Relaxed point defects in In3AsS3 (R-3m)

Each is one defect in a periodic cell, named by the atoms that it adds and removes. Nearby atoms may have rearranged, and its site needn't be the most stable one. Unless it was free, the lattice is the bulk crystal's, which may come from another functional.

One interstitial In atom (As8In25S24, charge +2, atomic moments summing to 0.7 μB), relaxed in r2SCAN+rVV10:
57
Lattice="-7.7394 -4.4683 6.4837 0 8.9367 6.4837 -7.7394 4.4683 -6.4837" pbc="T T T"
S -9.656 3.368 -4.833
S -5.832 3.382 -4.784
S -7.739 6.675 -4.803
In -7.782 4.462 -3.511
S -9.737 1.23 -1.652
S -5.704 1.214 -1.657
S -11.572 4.339 -1.652
S -9.544 7.865 -1.655
S -3.882 4.337 -1.639
S -5.91 7.868 -1.636
As -7.747 4.47 -1.04
In -15.355 0.006 -0.003
In -1.965 3.408 0.029
In -5.753 9.975 0.027
In -5.752 3.341 0.105
In -7.737 6.76 0.113
In -9.726 3.358 0.153
As -11.686 2.181 1.326
As -3.815 2.189 1.339
As -7.748 9.021 1.337
S -7.737 2.318 1.694
S -9.608 5.562 1.708
S -5.86 5.55 1.681
In -7.727 -0.025 2.541
In -11.643 6.731 2.545
In -3.837 6.715 2.538
In -15.455 4.468 3.239
In -7.721 4.468 3.238
In -11.579 11.175 3.219
In -11.579 -2.238 3.254
In -11.644 2.203 3.93
In -3.836 2.219 3.937
In -7.725 8.956 3.936
S -9.608 3.37 4.768
S -5.86 3.384 4.793
S -7.739 6.615 4.785
As -7.746 -0.091 5.14
As -11.686 6.75 5.149
As -3.818 6.74 5.136
In -9.73 5.57 6.325
In -7.733 2.173 6.36
In -5.755 5.594 6.376
In -5.747 -1.037 6.45
In -1.965 5.528 6.451
In -11.411 8.934 6.478
In -3.958 8.935 6.474
As -7.749 4.461 7.518
S -9.544 1.071 8.131
S -5.91 1.066 8.113
S -11.576 4.596 8.13
S -3.883 4.596 8.115
S -9.739 7.703 8.126
S -5.707 7.722 8.128
In -7.782 4.465 9.988
S -7.739 2.256 11.283
S -9.657 5.565 11.305
S -5.832 5.551 11.259

One interstitial As atom (As9In24S24, charge +1), loosely relaxed in r2SCAN+rVV10:
57
Lattice="-7.7394 -4.4683 6.4837 0 8.9367 6.4837 -7.7394 4.4683 -6.4837" pbc="T T T"
S -7.722 6.688 -4.721
In -7.973 2.695 -3.512
As -6.239 5.537 -3.475
S -9.703 1.222 -1.705
S -2.045 1.166 -1.683
S -5.717 1.272 -1.694
S -13.403 1.196 -1.648
S -5.844 7.849 -1.642
As -7.66 4.559 -1.51
In -4.047 0.055 -0.053
In -9.69 3.454 -0.082
In -13.499 3.349 0.038
In -5.778 3.529 0.013
In -7.815 6.791 0.015
As -11.52 2.228 1.311
As -3.848 2.299 1.268
As -7.707 9.108 1.371
S -2.25 -1.086 1.599
S -7.728 2.397 1.576
S -9.547 5.548 1.637
S -5.921 5.642 1.64
S -11.555 9.027 1.643
S -13.552 -0.844 1.719
S -13.623 5.485 1.693
In -7.747 0.057 2.565
In -11.602 6.697 2.559
In -3.834 6.686 2.552
In -11.573 -2.193 3.206
In -7.668 4.448 3.213
In -0.041 4.494 3.241
In -3.799 2.276 3.858
In -11.411 2.4 3.905
In -7.661 8.766 3.983
S -3.879 -0.072 4.788
S -11.552 -0.016 4.769
S -5.869 3.353 4.804
S -1.847 3.49 4.848
S -15.433 6.608 4.845
S -9.444 3.452 4.881
S -7.704 6.507 4.87
As -3.883 6.748 5.114
As -7.682 -0.007 5.173
As -11.525 6.68 5.169
In -9.732 -1.065 6.309
In -13.46 5.458 6.363
In -5.704 5.459 6.432
In -11.495 8.983 6.359
In -7.692 2.215 6.535
In -1.935 5.741 6.487
In -9.599 5.595 6.589
As -7.646 4.456 7.847
S -5.823 7.782 8.049
S -9.565 1.055 8.092
S -11.587 4.609 8.132
S -9.766 7.795 8.118
In -4.001 6.764 9.627
In -7.717 4.5 10.432

One interstitial As atom (As9In24S24, charge +3), loosely relaxed in r2SCAN+rVV10:
57
Lattice="-7.7394 -4.4683 6.4837 0 8.9367 6.4837 -7.7394 4.4683 -6.4837" pbc="T T T"
In -7.729 4.407 -3.865
S -11.553 4.348 -1.688
S -9.535 7.909 -1.707
S -9.654 1.172 -1.593
S -5.665 1.175 -1.613
S -5.85 7.892 -1.544
As -7.722 4.539 -1.282
In -5.822 3.334 -0.048
In -1.702 3.014 0.08
In -9.608 3.409 0.052
In -7.768 6.737 0.079
In -5.923 10.24 0.116
In -3.916 0.033 0.2
As -11.615 2.217 1.094
As -3.848 2.352 1.321
As -7.793 8.975 1.352
S -5.826 5.604 1.649
S -2.043 5.694 1.645
S -15.339 2.301 1.704
S -7.716 2.397 1.742
S -13.455 5.37 1.712
S -3.951 9.007 1.676
S -9.718 12.222 1.658
S -13.335 -1.112 1.795
S -5.721 -1.119 1.823
S -9.515 5.489 1.794
In -7.791 0.059 2.637
In -11.533 6.743 2.625
In -4.016 6.821 2.887
In -7.481 4.554 3.222
In -3.801 10.999 3.249
In -15.273 4.371 3.332
In -11.473 11.102 3.272
In -11.883 2.333 3.557
In -3.802 2.206 3.91
In -7.697 8.906 3.941
S -0.08 6.539 4.772
S -13.391 9.961 4.777
S -11.554 0.143 4.9
S -9.784 3.06 4.903
S -5.757 3.476 4.861
S -7.791 6.545 4.874
S -1.996 10.022 4.878
As -7.802 0.064 5.245
As -11.657 6.645 5.209
As -3.982 6.746 5.39
In -5.806 -1.268 6.175
As -11.085 1.894 6.412
In -9.764 5.41 6.428
In -1.998 5.525 6.458
In -11.363 8.839 6.516
In -7.146 2.193 6.568
In -5.962 5.755 6.712
As -7.829 4.35 7.789
S -3.905 4.562 8.152
S -9.702 7.653 8.211
In -7.712 4.424 10.379

One interstitial As atom (As9In24S24, charge -1), loosely relaxed in r2SCAN+rVV10:
57
Lattice="-7.7394 -4.4683 6.4837 0 8.9367 6.4837 -7.7394 4.4683 -6.4837" pbc="T T T"
In -7.697 4.709 -5.84
As -7.8 3.265 -3.525
S -5.616 1.162 -1.553
S -9.632 7.929 -1.575
S -5.862 7.917 -1.571
S -13.525 1.127 -1.509
S -9.865 1.149 -1.52
S -1.964 1.141 -1.528
S -11.664 4.382 -1.511
S -3.81 4.376 -1.533
S -7.741 11.111 -1.528
As -7.767 4.403 -1.345
In -7.754 6.747 -0.104
In -5.79 3.357 0.014
In -3.988 -0.004 0.135
In -9.689 3.345 0.062
In -11.477 -0.03 0.168
In -1.913 3.498 0.24
In -9.783 9.992 0.198
In -5.689 10 0.184
In -13.553 3.519 0.254
As -11.62 2.249 1.428
As -3.865 2.256 1.414
As -7.734 8.922 1.368
S -9.548 5.561 1.623
S -5.92 5.563 1.613
S -9.64 -1.174 1.713
S -5.803 -1.172 1.721
S -7.728 2.375 1.695
S -2.309 -1.288 1.898
In -11.531 6.691 2.625
In -3.941 6.697 2.632
In -7.726 0.093 2.657
In -7.725 4.55 3.224
In -11.395 -2.302 3.342
In -4.082 -2.311 3.385
In -7.748 9.218 3.949
In -11.619 2.216 4.021
In -3.864 2.206 4.012
S -9.563 3.451 4.804
S -5.906 3.458 4.812
S -7.727 6.703 4.784
As -7.733 -0.039 5.23
As -11.635 6.728 5.213
As -3.835 6.728 5.234
In -7.743 2.272 6.403
In -9.623 5.643 6.408
In -5.845 5.642 6.44
As -7.744 4.485 7.765
S -9.603 1.197 8.202
S -5.881 1.206 8.207
S -11.51 4.515 8.18
S -3.965 4.519 8.19
S -7.737 -1.903 8.339
S -13.15 7.648 8.31
In -7.744 0.191 9.829
In -7.743 4.439 10.344

One interstitial As atom (As9In24S24, charge -3), loosely relaxed in r2SCAN+rVV10:
57
Lattice="-7.7394 -4.4683 6.4837 0 8.9367 6.4837 -7.7394 4.4683 -6.4837" pbc="T T T"
In -7.59 3.209 -3.761
In -7.729 8.975 -3.173
S -5.674 1.219 -1.712
S -9.672 1.255 -1.708
S -2.019 1.26 -1.608
S -7.705 11.101 -1.606
As -7.76 4.717 -1.518
S -9.66 7.98 -1.52
In -6 3.427 -0.158
In -9.701 3.638 -0.18
In -3.935 0.119 0.014
In -13.678 2.832 0
In -11.132 -0.016 0.06
In -2.115 3.68 0.093
In -7.705 6.846 0.072
As -15.179 0.907 0.967
As -11.447 2.325 1.23
As -4.09 2.417 1.242
As -7.693 9.175 1.338
S -5.929 5.579 1.646
S -7.789 2.334 1.651
S -13.553 5.36 1.693
S -9.524 5.603 1.655
S -0.9 2.392 2.097
In -3.892 6.619 2.583
In -11.591 6.659 2.556
In -7.667 0.068 2.684
In -7.703 4.42 3.212
In -11.569 2.324 3.822
In -3.764 2.282 3.816
In -7.682 8.927 3.922
S -13.212 9.936 4.67
S -11.617 -0.005 4.751
S -3.958 -0.027 4.755
S -9.45 3.264 4.815
S -13.559 3.444 4.834
S -5.84 3.44 4.809
S -7.73 6.58 4.802
As -11.444 6.72 5.118
As -3.906 6.811 5.134
As -7.689 -0.091 5.281
In -9.667 5.316 6.417
In -7.377 2.18 6.542
In -13.397 5.653 6.456
In -5.825 5.653 6.465
In -2.022 5.653 6.504
As -7.678 4.439 7.853
S -11.559 4.445 8.081
S -3.872 4.505 8.066
S -12.944 7.688 8.069
S -9.482 7.675 8.117
S -5.753 7.824 8.095
S -2.26 7.793 8.084
S -9.505 1.248 8.177
In -3.898 6.73 9.638
In -11.373 6.633 9.67
In -7.726 4.544 10.514

One interstitial As atom (As9In24S24, charge +2, atomic moments summing to 0.6 μB), loosely relaxed in r2SCAN+rVV10:
57
Lattice="-7.7394 -4.4683 6.4837 0 8.9367 6.4837 -7.7394 4.4683 -6.4837" pbc="T T T"
S -7.745 6.694 -4.71
In -7.984 2.712 -3.509
As -6.258 5.537 -3.482
S -9.647 1.238 -1.732
S -5.748 1.289 -1.73
S -11.586 4.368 -1.668
S -13.402 1.202 -1.646
S -5.857 7.849 -1.63
S -9.567 7.958 -1.605
S -7.696 11.073 -1.629
As -7.656 4.564 -1.525
In -4.067 0.071 -0.071
In -9.687 3.431 -0.052
In -13.517 3.35 0.03
In -5.774 3.529 0.005
In -7.819 6.815 0.037
As -11.559 2.223 1.33
As -3.848 2.293 1.272
As -7.69 9.167 1.397
S -2.23 -1.078 1.621
S -7.732 2.401 1.556
S -9.54 5.547 1.608
S -5.94 5.654 1.617
S -11.538 9.044 1.642
S -13.597 -0.858 1.732
S -13.618 5.483 1.697
In -11.602 6.715 2.545
In -3.839 6.717 2.54
In -7.744 0.06 2.557
In -11.56 -2.197 3.201
In -7.663 4.429 3.208
In -0.047 4.505 3.239
In -3.776 2.242 3.876
In -11.412 2.362 3.939
In -7.643 8.709 3.993
S -11.556 -0.04 4.772
S -5.851 3.34 4.791
S -2.043 10.096 4.799
S -9.455 3.455 4.872
S -7.702 6.466 4.87
As -3.892 6.756 5.116
As -7.689 0.007 5.171
As -11.506 6.697 5.162
In -9.728 -1.079 6.307
In -13.451 5.475 6.343
In -5.697 5.441 6.432
In -11.477 8.994 6.352
In -7.697 2.216 6.544
In -1.932 5.76 6.486
In -9.601 5.588 6.595
As -7.643 4.453 7.849
S -5.823 7.781 8.042
S -9.589 1.043 8.098
S -11.592 4.623 8.119
S -9.766 7.8 8.11
In -4.011 6.769 9.625
In -7.711 4.491 10.438

One interstitial As atom (As9In24S24, charge -2, atomic moments summing to 0.5 μB), loosely relaxed in r2SCAN+rVV10:
57
Lattice="-7.7394 -4.4683 6.4837 0 8.9367 6.4837 -7.7394 4.4683 -6.4837" pbc="T T T"
In -7.64 3.091 -3.699
S -9.666 1.249 -1.705
S -5.668 1.223 -1.708
S -7.714 11.143 -1.594
As -7.739 4.694 -1.508
S -9.647 7.999 -1.518
In -9.69 3.635 -0.169
In -5.974 3.422 -0.131
In -3.93 0.1 0.019
In -13.649 2.899 -0.039
In -7.688 6.839 0.046
In -11.136 -0.018 0.073
In -2.097 3.674 0.095
As -15.172 0.981 0.99
As -11.454 2.318 1.225
As -4.035 2.396 1.249
As -7.693 9.153 1.332
S -7.776 2.337 1.642
S -9.52 5.615 1.647
S -5.916 5.586 1.633
S -13.57 5.364 1.683
S -0.824 2.337 2.28
In -3.887 6.641 2.574
In -11.596 6.651 2.553
In -7.679 0.065 2.662
In -7.703 4.423 3.201
In -15.46 4.569 3.33
In -11.592 2.313 3.818
In -3.747 2.268 3.833
In -7.675 8.892 3.918
S -13.279 9.921 4.673
S -3.958 -0.051 4.758
S -11.603 -0.025 4.76
S -9.472 3.259 4.792
S -5.828 3.436 4.786
S -13.555 3.477 4.843
S -7.743 6.565 4.797
S -9.693 -3.239 4.889
As -11.476 6.742 5.119
As -3.886 6.815 5.124
As -7.702 -0.088 5.261
In -9.715 5.309 6.378
In -5.806 5.658 6.43
In -7.381 2.175 6.502
In -13.415 5.703 6.49
In -2.028 5.656 6.525
As -7.69 4.445 7.756
S -11.561 4.495 8.114
S -3.889 4.503 8.07
S -9.505 7.658 8.128
S -12.993 7.757 8.108
S -5.755 7.818 8.096
S -2.268 7.784 8.104
S -9.501 1.246 8.17
In -3.923 6.696 9.643
In -11.373 6.659 9.697
In -7.737 4.515 10.35

One interstitial S atom (As8In24S25, charge +4), loosely relaxed in r2SCAN+rVV10:
57
Lattice="-7.7394 -4.4683 6.4837 0 8.9367 6.4837 -7.7394 4.4683 -6.4837" pbc="T T T"
In -8.249 4.204 -3.772
S -5.596 1.212 -1.686
S -9.429 7.764 -1.714
S -9.662 1.363 -1.599
S -11.498 4.339 -1.603
S -13.299 1.18 -1.493
As -7.465 4.61 -1.373
In -9.506 3.559 -0.111
In -5.771 3.192 0.055
In -7.518 6.788 0.114
As -3.691 2.21 1.297
As -7.738 9.101 1.299
S -11.645 2.175 1.506
S -9.773 -1.116 1.619
S -7.797 2.408 1.597
S -9.502 5.516 1.611
S -5.782 5.489 1.59
S -5.667 -0.995 1.69
S -13.561 -0.879 1.722
S -15.308 2.124 1.696
S -13.519 5.373 1.651
In -7.742 0.06 2.567
In -11.531 6.679 2.561
In -3.804 6.75 2.553
As -13.494 1.151 2.768
In -7.556 4.553 3.216
In -3.826 2.258 3.9
In -7.645 8.987 3.916
In -11.264 2.437 4.187
S -11.525 0.008 4.744
S -9.629 -3.163 4.808
S -13.476 3.468 4.794
S -5.737 3.516 4.816
S -0.052 6.603 4.812
S -7.792 6.677 4.795
S -9.27 3.502 4.889
As -3.884 6.704 5.134
As -7.683 0.112 5.165
As -11.543 6.701 5.167
In -5.709 -1.057 6.347
In -13.572 5.612 6.296
In -3.641 8.983 6.328
In -9.743 -0.831 6.397
In -2.105 5.287 6.377
In -11.288 8.987 6.357
In -7.367 2.319 6.524
In -5.927 5.916 6.513
In -9.69 5.516 6.572
As -7.648 4.542 7.857
S -2.184 7.544 8.041
S -9.487 1.185 8.088
S -11.667 4.628 8.112
S -3.927 4.526 8.152
In -7.752 0.083 9.686
In -11.512 6.698 9.702
In -3.95 6.651 9.705
In -7.645 4.483 10.453

One interstitial S atom (As8In24S25, charge -2), loosely relaxed in r2SCAN+rVV10:
57
Lattice="-7.7394 -4.4683 6.4837 0 8.9367 6.4837 -7.7394 4.4683 -6.4837" pbc="T T T"
In -7.692 4.499 -3.978
S -3.95 4.171 -1.752
S -6.11 7.9 -1.743
S -13.386 1.193 -1.629
As -7.769 4.447 -1.39
In -9.717 3.336 -0.063
In -5.812 3.299 -0.101
In -7.804 6.725 -0.129
In -3.847 0.017 0.001
In -9.636 10.097 0.019
As -11.674 2.176 1.205
As -3.862 2.272 1.29
As -7.709 8.915 1.295
S -5.689 -1.135 1.646
S -7.714 2.382 1.572
S -9.533 5.537 1.577
S -5.884 5.554 1.6
S -11.564 9.05 1.653
In -7.739 0.078 2.507
In -11.548 6.669 2.513
In -3.848 6.72 2.517
S -10.737 2.711 3.12
In -3.849 -2.215 3.221
In -7.639 4.537 3.221
In -0.112 4.473 3.173
In -3.943 11.087 3.174
In -3.846 2.211 3.863
In -7.754 8.964 3.865
S -3.905 -0.091 4.772
S -5.78 3.435 4.819
S -1.913 3.437 4.814
S -0.015 6.641 4.8
S -7.656 6.691 4.848
S -5.74 10.047 4.828
S -9.761 10.078 4.781
S -2.007 10.083 4.8
S -9.225 3.589 4.992
As -7.76 0.065 5.106
As -11.547 6.613 5.114
As -3.828 6.723 5.135
In -11.616 2.242 5.521
In -9.735 -1.127 6.308
In -13.594 5.548 6.32
In -5.863 -1.1 6.431
In -11.569 8.857 6.406
In -7.553 2.295 6.489
In -5.749 5.614 6.49
In -9.516 5.683 6.511
As -7.643 4.502 7.889
S -7.81 -2.137 8.033
S -13.501 7.722 8.022
S -5.854 1.048 8.108
S -9.557 1.099 8.058
S -11.581 4.589 8.07
S -9.739 7.788 8.106
S -2.017 7.779 8.126
In -7.664 4.525 10.453

One interstitial S atom (As8In24S25, charge -1, atomic moments summing to 0.6 μB), loosely relaxed in r2SCAN+rVV10:
57
Lattice="-7.7394 -4.4683 6.4837 0 8.9367 6.4837 -7.7394 4.4683 -6.4837" pbc="T T T"
In -7.683 4.502 -3.961
S -3.955 4.169 -1.691
S -6.101 7.907 -1.676
S -13.395 1.19 -1.639
As -7.74 4.457 -1.382
In -9.711 3.35 -0.127
In -5.829 3.269 -0.063
In -7.818 6.721 -0.088
In -3.812 0.022 0.015
In -9.629 10.088 0.034
As -11.69 2.177 1.105
As -3.865 2.261 1.315
As -7.712 8.914 1.316
S -5.695 -1.125 1.641
S -7.734 2.39 1.583
S -13.596 5.498 1.637
S -9.536 5.524 1.578
S -5.855 5.555 1.59
S -11.565 9.043 1.65
In -7.745 0.078 2.522
In -11.55 6.666 2.523
In -3.859 6.71 2.584
S -10.748 2.736 2.981
In -7.636 4.535 3.219
In -0.108 4.491 3.165
In -3.916 11.075 3.166
In -3.84 2.223 3.874
In -7.737 8.965 3.875
S -9.749 -3.297 4.8
S -3.911 -0.091 4.753
S -5.789 3.445 4.818
S -1.883 3.44 4.804
S -0.006 6.617 4.797
S -7.66 6.674 4.835
S -9.758 10.081 4.774
S -5.707 10.056 4.813
S -9.246 3.581 5.027
As -7.801 0.084 5.111
As -11.557 6.581 5.113
In -11.637 2.22 5.221
As -3.829 6.716 5.179
In -9.73 -1.113 6.38
In -5.89 -1.079 6.389
In -13.585 5.564 6.388
In -11.562 8.832 6.373
In -7.539 2.305 6.495
In -5.765 5.627 6.518
In -9.521 5.683 6.516
As -7.654 4.506 7.901
S -7.784 -2.119 8.066
S -9.588 1.119 8.059
S -11.574 4.549 8.067
S -13.464 7.738 8.063
S -9.76 7.795 8.123
S -1.999 7.778 8.126
In -3.857 6.718 9.688
In -7.675 4.508 10.454

In in place of one As atom (As7In25S24, charge +2), loosely relaxed in r2SCAN+rVV10:
56
Lattice="-7.7394 -4.4683 6.4837 0 8.9367 6.4837 -7.7394 4.4683 -6.4837" pbc="T T T"
In -7.739 4.473 -4.171
In -7.739 8.865 -3.264
S -9.591 1.327 -1.735
S -5.898 1.336 -1.726
In -7.752 3.35 -1.708
S -11.404 4.29 -1.562
S -4.08 4.292 -1.558
S -9.497 7.739 -1.607
S -5.981 7.74 -1.607
In -13.521 3.307 -0.044
In -1.957 3.306 -0.045
In -7.741 6.921 0.194
In -9.684 3.408 0.418
In -5.789 3.39 0.417
As -7.737 9.199 1.317
As -11.672 2.148 1.379
As -3.799 2.139 1.38
S -13.611 5.465 1.633
S -1.87 5.464 1.634
S -6.013 5.599 1.648
S -3.933 9.066 1.634
S -9.467 5.61 1.658
S -7.736 2.311 1.86
In -11.645 6.724 2.483
In -3.84 6.722 2.479
In -7.738 -0.113 2.592
In -11.677 -2.175 3.182
In -3.806 -2.179 3.179
In -7.738 4.422 3.42
In -7.741 8.774 3.85
In -11.651 2.134 3.977
In -3.829 2.133 3.978
S -13.39 10.115 4.769
S -2.093 10.115 4.768
S -9.644 3.354 4.89
S -5.835 3.351 4.89
S -7.737 6.545 4.897
As -11.504 6.693 5.068
As -3.974 6.687 5.065
As -7.739 -0.035 5.155
In -13.51 5.642 6.355
In -1.966 5.642 6.356
In -11.568 8.931 6.4
In -3.91 8.925 6.396
In -7.743 2.178 6.505
In -9.704 5.53 6.552
In -5.774 5.525 6.551
As -7.74 4.418 7.82
S -13.369 7.806 7.931
S -2.109 7.803 7.929
S -7.737 -2.11 8.052
S -3.807 4.597 8.115
S -9.78 7.761 8.119
S -5.699 7.759 8.115
In -7.74 4.48 10.414
S -7.739 2.093 11.235

In in place of one As atom (As7In25S24, charge +4), relaxed in r2SCAN+rVV10:
56
Lattice="-7.7394 -4.4683 6.4837 0 8.9367 6.4837 -7.7394 4.4683 -6.4837" pbc="T T T"
In -7.711 4.641 -6.026
S -9.578 3.397 -4.756
S -5.865 3.387 -4.726
S -7.729 6.819 -4.744
In -11.724 2.199 -3.095
In -3.757 2.208 -3.091
In -7.733 9.037 -3.115
In -7.764 3.965 -2.663
S -9.737 1.312 -1.567
S -5.74 1.309 -1.559
S -13.652 1.041 -1.471
S -1.852 1.064 -1.48
S -11.513 4.293 -1.531
S -3.964 4.299 -1.523
S -9.498 7.829 -1.533
S -5.976 7.838 -1.527
S -7.752 11.159 -1.514
In -11.583 -0.057 0.145
In -3.865 -0.044 0.094
In -9.707 10.093 0.12
In -5.78 10.103 0.137
In -9.81 3.272 0.207
In -5.647 3.264 0.228
In -13.589 3.429 0.163
In -1.881 3.438 0.175
In -7.741 6.892 0.174
As -3.719 2.139 1.456
As -11.739 2.154 1.451
S -7.735 2.407 1.524
S -9.524 5.512 1.489
S -5.953 5.509 1.487
As -7.746 9.09 1.47
S -3.859 9.099 1.769
In -7.74 0.016 2.567
In -11.592 6.715 2.568
In -3.889 6.706 2.564
In -7.739 4.475 3.211
In -11.701 2.176 4.03
In -3.785 2.179 4.032
In -7.736 8.951 4.042
S -9.614 3.398 4.75
S -5.857 3.413 4.752
S -7.751 6.58 4.784
As -7.736 -0.026 5.161
As -11.631 6.721 5.189
As -3.866 6.706 5.186
In -7.718 2.238 6.358
In -9.718 5.542 6.423
In -5.798 5.588 6.449
As -7.751 4.455 7.654
S -9.544 1.119 8.214
S -5.925 1.117 8.211
S -9.763 7.71 8.229
S -5.7 7.729 8.228
S -3.898 4.639 8.251
In -7.758 4.386 10.166

In in place of one As atom (As7In25S24, charge -2), loosely relaxed in r2SCAN+rVV10:
56
Lattice="-7.7394 -4.4683 6.4837 0 8.9367 6.4837 -7.7394 4.4683 -6.4837" pbc="T T T"
S -7.731 6.773 -4.767
In -7.74 4.429 -3.476
In -11.592 2.231 -3.213
In -3.885 2.235 -3.211
S -13.418 1.121 -1.623
S -7.728 11.105 -1.638
In -7.738 2.671 -1.127
In -7.739 6.311 -0.918
In -5.652 4.249 -0.068
In -9.822 4.25 -0.07
In -11.464 -0.008 0.1
In -4.083 -0.02 0.103
In -1.871 3.131 0.089
In -13.588 3.194 0.108
In -9.587 10.14 0.186
In -5.847 10.089 0.186
As -7.738 8.5 0.998
As -11.374 2.378 1.139
As -4.1 2.372 1.131
S -13.381 -1.12 1.692
S -2.106 -1.1 1.694
S -7.732 2.265 1.675
S -9.615 5.808 1.931
S -5.867 5.812 1.929
In -7.735 0.019 2.655
In -11.766 6.737 2.724
In -3.723 6.746 2.727
In -7.741 4.379 3.244
In -7.751 8.535 3.559
In -11.588 2.295 3.696
In -3.886 2.301 3.691
S -11.429 0.009 4.716
S -4.04 0.012 4.712
S -13.528 3.507 4.669
S -1.957 3.512 4.679
S -9.629 9.858 4.664
S -5.857 9.857 4.658
S -5.912 3.326 4.821
S -9.587 3.364 4.828
S -7.722 6.45 4.898
S -2.07 10.029 4.852
As -7.742 -0.138 5.236
As -11.66 6.688 5.284
As -3.807 6.68 5.287
In -7.795 2.157 6.44
In -5.761 5.443 6.47
In -9.674 5.524 6.49
As -7.734 4.386 7.797
S -9.611 1.05 8.102
S -5.897 1.073 8.097
S -11.55 4.571 8.195
S -3.902 4.565 8.199
S -9.716 7.7 8.18
S -5.781 7.669 8.181
In -7.747 0.104 9.677
In -7.733 4.492 10.389

In in place of one As atom (As7In25S24, charge +3, atomic moments summing to 0.7 μB), relaxed in r2SCAN+rVV10:
56
Lattice="-7.7394 -4.4683 6.4837 0 8.9367 6.4837 -7.7394 4.4683 -6.4837" pbc="T T T"
In -7.727 4.599 -6.029
S -9.668 3.352 -4.711
S -5.8 3.351 -4.7
S -7.737 6.829 -4.719
In -11.69 2.227 -3.133
In -3.784 2.229 -3.131
In -7.734 9.018 -3.134
In -7.749 3.968 -2.682
S -13.564 1.098 -1.535
S -1.918 1.107 -1.542
S -9.72 1.321 -1.548
S -5.75 1.315 -1.549
S -11.515 4.317 -1.491
S -3.963 4.318 -1.489
S -9.505 7.829 -1.519
S -5.966 7.835 -1.515
S -7.747 11.15 -1.537
In -11.575 -0.044 0.098
In -3.875 -0.037 0.078
In -9.713 10.093 0.123
In -5.78 10.105 0.133
In -9.832 3.267 0.236
In -5.647 3.261 0.237
In -13.59 3.405 0.153
In -1.89 3.419 0.164
In -7.737 6.907 0.182
As -11.751 2.135 1.474
As -3.724 2.134 1.475
S -7.74 2.417 1.536
S -9.513 5.51 1.497
S -5.963 5.506 1.494
As -7.746 9.103 1.487
S -3.87 9.071 1.731
In -11.586 6.708 2.545
In -3.891 6.701 2.544
In -7.741 0.016 2.55
In -7.737 4.476 3.226
In -11.69 2.177 4.06
In -3.79 2.179 4.061
In -7.736 8.952 4.069
S -9.604 3.396 4.763
S -5.864 3.414 4.765
S -7.748 6.579 4.797
As -7.739 -0.029 5.155
As -11.62 6.708 5.173
As -3.871 6.704 5.172
In -7.715 2.226 6.382
In -9.715 5.543 6.451
In -5.793 5.587 6.467
As -7.745 4.449 7.683
S -9.563 1.108 8.193
S -5.906 1.099 8.193
S -3.884 4.606 8.212
S -9.756 7.733 8.191
S -5.714 7.753 8.192
In -7.744 4.425 10.21

In in place of one As atom (As7In25S24, charge -1, atomic moments summing to 0.6 μB), loosely relaxed in r2SCAN+rVV10:
56
Lattice="-7.7394 -4.4683 6.4837 0 8.9367 6.4837 -7.7394 4.4683 -6.4837" pbc="T T T"
In -7.732 4.508 -3.625
In -11.563 2.244 -3.224
In -3.918 2.235 -3.235
S -13.404 1.149 -1.63
In -7.725 2.731 -1.398
In -7.768 6.324 -0.869
In -13.566 3.246 0.045
In -1.881 3.185 0.015
In -11.496 -0.009 0.07
In -9.592 10.133 0.138
In -5.851 10.08 0.131
In -9.734 4.048 0.172
In -5.698 3.976 0.182
As -7.743 8.526 0.998
As -11.448 2.326 1.209
As -3.988 2.283 1.212
S -13.394 -1.112 1.64
S -2.089 -1.099 1.644
S -7.73 2.353 1.701
S -9.577 5.812 1.927
S -5.927 5.792 1.868
In -7.737 0.055 2.612
In -11.759 6.73 2.689
In -3.755 6.727 2.672
In -7.741 4.411 3.335
In -7.751 8.547 3.554
In -11.604 2.251 3.781
In -3.882 2.257 3.784
S -5.845 9.878 4.642
S -13.56 3.486 4.675
S -1.948 3.515 4.676
S -9.622 9.902 4.656
S -11.615 -0.051 4.797
S -3.854 -0.039 4.805
S -15.471 6.636 4.819
S -2.082 10.054 4.835
S -5.891 3.338 4.857
S -9.61 3.366 4.857
S -7.719 6.487 4.927
As -7.735 -0.078 5.191
As -3.83 6.66 5.243
As -11.647 6.688 5.253
In -7.784 2.184 6.46
In -9.686 5.544 6.513
In -5.759 5.481 6.524
In -4.028 8.896 6.537
As -7.742 4.414 7.812
S -7.728 -2.135 8.137
S -9.618 1.045 8.077
S -5.903 1.071 8.086
S -11.572 4.57 8.181
S -3.887 4.576 8.2
S -9.737 7.739 8.188
S -5.75 7.716 8.189
In -7.76 0.09 9.666
In -7.732 4.505 10.405

In in place of one S atom (As8In25S23, charge +1), loosely relaxed in r2SCAN+rVV10:
56
Lattice="-7.7394 -4.4683 6.4837 0 8.9367 6.4837 -7.7394 4.4683 -6.4837" pbc="T T T"
In -7.759 4.278 -3.895
S -9.713 1.161 -1.666
S -11.525 4.306 -1.747
S -5.786 1.295 -1.643
As -7.779 4.567 -1.335
In -5.716 3.613 -0.1
In -1.766 2.994 0
In -9.564 3.284 0.049
In -7.839 6.802 -0.016
In -5.976 10.182 -0.017
In -4.128 0.127 0.153
As -11.593 2.238 1.248
As -7.907 9.043 1.253
S -15.286 1.987 1.391
As -3.886 2.426 1.361
S -13.16 5.508 1.355
S -5.975 5.659 1.609
S -4.061 9.071 1.633
S -7.661 2.369 1.66
S -9.518 5.541 1.663
S -5.82 -1.094 1.821
In -11.433 6.827 2.599
In -3.991 6.789 2.627
In -7.886 0.101 2.668
In -14.731 4.08 2.784
In -1.617 5.36 2.837
In -7.732 4.498 3.226
In -11.514 11.109 3.185
In -3.902 11.16 3.225
In -11.539 2.179 3.846
In -7.693 8.912 3.869
In -3.948 2.195 3.963
S -13.362 9.984 4.732
S -11.518 -0.126 4.796
S -9.513 3.287 4.786
S -13.513 3.372 4.818
S -5.872 3.535 4.818
S -2.024 3.529 4.781
S -7.914 6.605 4.834
S -0.215 6.673 4.766
S -2.111 10.047 4.831
As -11.701 6.708 5.164
As -7.788 0.05 5.295
As -4.166 6.88 5.259
In -5.702 -1.269 6.102
In -9.903 5.292 6.365
In -2.171 5.679 6.427
In -7.263 2.278 6.518
In -6.089 5.816 6.616
In -11.381 8.881 6.561
As -7.921 4.401 7.837
S -3.984 4.613 8.08
S -13.423 7.76 8.129
S -2.094 7.816 8.08
S -9.709 7.653 8.167
In -7.767 4.537 10.44
